Relaxed surfaces of AgCd2AlS4 (I-42m)

Miller indices refer to the conventional cell with roughly a = 5.8 Å, c = 11.1 Å. A slab's termination, or an adsorbate's site, needn't be the most stable one. Unless it was free, the lattice is the bulk crystal's, which may come from another functional.

A (101) slab (6 Ag, 6 Al, 12 Cd and 24 S atoms), relaxed in r2SCAN:
48
Lattice="5.818 0 0 0 12.4409 0 0 0 29.8279" pbc="T T F"
S 4.701 4.435 7.821
S 1.778 10.475 7.859
Ag 5.812 11.969 8.212
Cd 3.109 3.07 8.905
Cd 0.323 8.765 8.964
S 1.407 6.57 9.099
S 3.977 0.582 9.254
Al 5.773 4.936 9.661
Al 2.837 11.117 9.735
S 1.213 3.16 10.432
S 4.169 9.374 10.364
Cd 2.885 7.229 11.014
Cd 5.763 1.054 11.062
S 4.5 5.374 11.515
S 1.515 11.557 11.53
Ag 2.89 3.537 12.36
Ag 5.76 9.669 12.38
S 1.576 7.844 13.125
S 4.453 1.639 13.161
Cd 5.804 5.921 13.61
Cd 2.861 12.153 13.61
S 1.296 3.882 14.367
S 4.182 10.116 14.355
Al 5.782 2.144 14.925
Al 2.873 8.355 14.903
S 1.273 0.383 15.473
S 4.205 6.617 15.461
Cd 2.895 4.577 16.218
Cd 5.77 10.786 16.218
S 4.485 2.654 16.703
S 1.544 8.86 16.666
Ag 2.851 0.83 17.448
Ag 5.799 6.962 17.468
S 1.591 5.124 18.313
S 4.424 11.382 18.298
Cd 5.794 3.27 18.814
Cd 2.854 9.444 18.766
S 4.122 7.339 19.396
S 1.26 1.125 19.464
Al 5.746 11.822 20.093
Al 2.864 5.562 20.166
S 1.068 9.917 20.574
S 4.316 3.929 20.729
Cd 3.232 1.734 20.864
Cd 0.2 7.429 20.923
Ag 2.903 10.971 21.616
S 4.687 0.024 21.969
S 1.792 6.064 22.007

A (101) slab (3 Ag, 3 Al, 6 Cd and 12 S atoms), relaxed in r2SCAN with the first 10 atoms held:
24
Lattice="5.818 0 0 -2.909 6.2204 0 0 0 29.0195" pbc="T T F"
S -1.321 5.367 11.534
Ag 2.909 3.5 12.343
S 4.497 1.632 13.151
Cd 0 5.93 13.628
S 1.321 3.882 14.341
Al 0 2.139 14.914
S 1.321 0.397 15.487
Cd 2.909 4.569 16.2
S 4.497 2.646 16.677
Ag 2.909 0.779 17.485
S -0.939 4.38 7.763
Ag -2.738 5.867 8.11
Cd 3.244 2.897 8.893
S 4.162 0.584 9.26
Al -0.009 4.971 9.749
S 1.28 3.199 10.325
Cd 0.066 1.108 11.191
S 1.567 5.125 18.208
Cd -0.026 3.298 18.918
S 1.22 1.144 19.371
Al 2.828 5.602 20.095
S -1.638 3.907 20.686
Cd 3.197 1.624 20.861
S 1.538 6.022 21.803

A (110) slab (3 Ag, 3 Al, 6 Cd and 12 S atoms), relaxed in r2SCAN with the first 8 atoms held:
24
Lattice="6.867 0 0 -1.9378 6.588 0 0 0 24.8735" pbc="T T F"
Ag 0 0 11.314
S 2.364 1.036 11.314
Al 2.465 3.294 11.314
S 4.603 4.028 11.314
S 1.446 4.056 13.182
Cd 3.434 0 13.371
Cd -0.969 3.294 13.371
S 5.848 0.762 13.56
S 2.181 0.689 7.057
S 4.884 4.302 7.057
Ag 2.804 3.04 7.661
Al -1.63 6.358 7.672
S 5.813 0.789 9.079
Cd 3.382 0.028 9.179
Cd 5.857 3.336 9.179
S 1.4 4.091 9.495
S 2.136 0.799 15.408
S 4.765 4.313 15.408
Al -1.923 6.577 15.438
Ag 2.247 3.457 15.61
Cd -0.564 3.178 17.029
Cd 1.721 6.233 17.029
S 5.908 0.718 17.321
S 1.502 4.014 17.966

A (001) slab (3 Ag, 3 Al, 6 Cd and 12 S atoms), relaxed in r2SCAN:
24
Lattice="5.818 0 0 0 5.818 0 0 0 30.895" pbc="T T F"
Cd 0 2.909 8.453
S 1.824 1.448 8.599
S 3.994 4.37 8.599
Ag 0 0 9.79
Al 2.909 2.909 9.946
S 4.275 1.607 11.218
S 1.543 4.211 11.218
Cd 2.909 0 12.642
Cd 0 2.909 12.754
S 1.338 1.305 14.175
S 4.48 4.513 14.175
Al 0 0 15.447
Ag 2.909 2.909 15.447
S 4.48 1.305 16.72
S 1.338 4.513 16.72
Cd 0 2.909 18.141
Cd 2.909 0 18.252
S 1.543 1.607 19.677
S 4.275 4.211 19.677
Al 2.909 2.909 20.949
Ag 0 0 21.105
S 3.994 1.448 22.296
S 1.824 4.37 22.296
Cd 0 2.909 22.442

A (102) slab (6 Ag, 6 Al, 12 Cd and 24 S atoms), relaxed in r2SCAN:
48
Lattice="5.818 0 0 0 16.0101 0 0 0 24.7218" pbc="T T F"
S 4.449 7.898 6.97
S 4.153 12.053 7.023
S 4.632 3.763 7.421
S 4.183 15.674 7.384
Ag 3.293 5.901 7.824
Cd 3.234 9.832 7.757
Al 3.215 13.777 7.913
Cd 3.198 1.91 8.027
Cd 5.68 7.705 9.103
Ag 5.596 11.688 9.09
Al 5.769 3.8 9.324
S 1.497 13.708 9.288
S 1.299 5.61 9.363
Cd 5.805 15.759 9.351
S 1.239 1.91 9.507
S 1.441 9.751 9.516
S 4.458 3.714 11.191
S 4.184 7.874 11.26
Al 2.799 9.653 11.325
S 4.109 11.519 11.263
Cd 2.863 5.704 11.369
Ag 2.906 1.679 11.509
Cd 2.794 13.686 11.532
S 4.446 15.607 11.518
Ag 5.815 7.537 13.213
S 1.537 9.619 13.204
Cd 5.703 11.539 13.189
Cd 5.772 3.512 13.353
Al 5.708 15.573 13.397
S 1.275 1.342 13.462
S 1.549 5.501 13.531
S 1.2 13.706 13.459
S 4.148 7.305 15.214
S 4.35 15.475 15.205
S 4.208 3.606 15.359
Al 2.86 5.415 15.398
Cd 2.896 9.467 15.371
S 4.406 11.518 15.434
Cd 2.771 1.51 15.619
Ag 2.687 13.537 15.632
Cd 0.289 7.305 16.695
Al 0.306 11.448 16.808
Ag 0.384 3.314 16.898
Cd 0.325 15.394 16.965
S 1.723 5.453 17.3
S 1.274 9.552 17.338
S 1.244 13.173 17.698
S 1.54 1.317 17.752
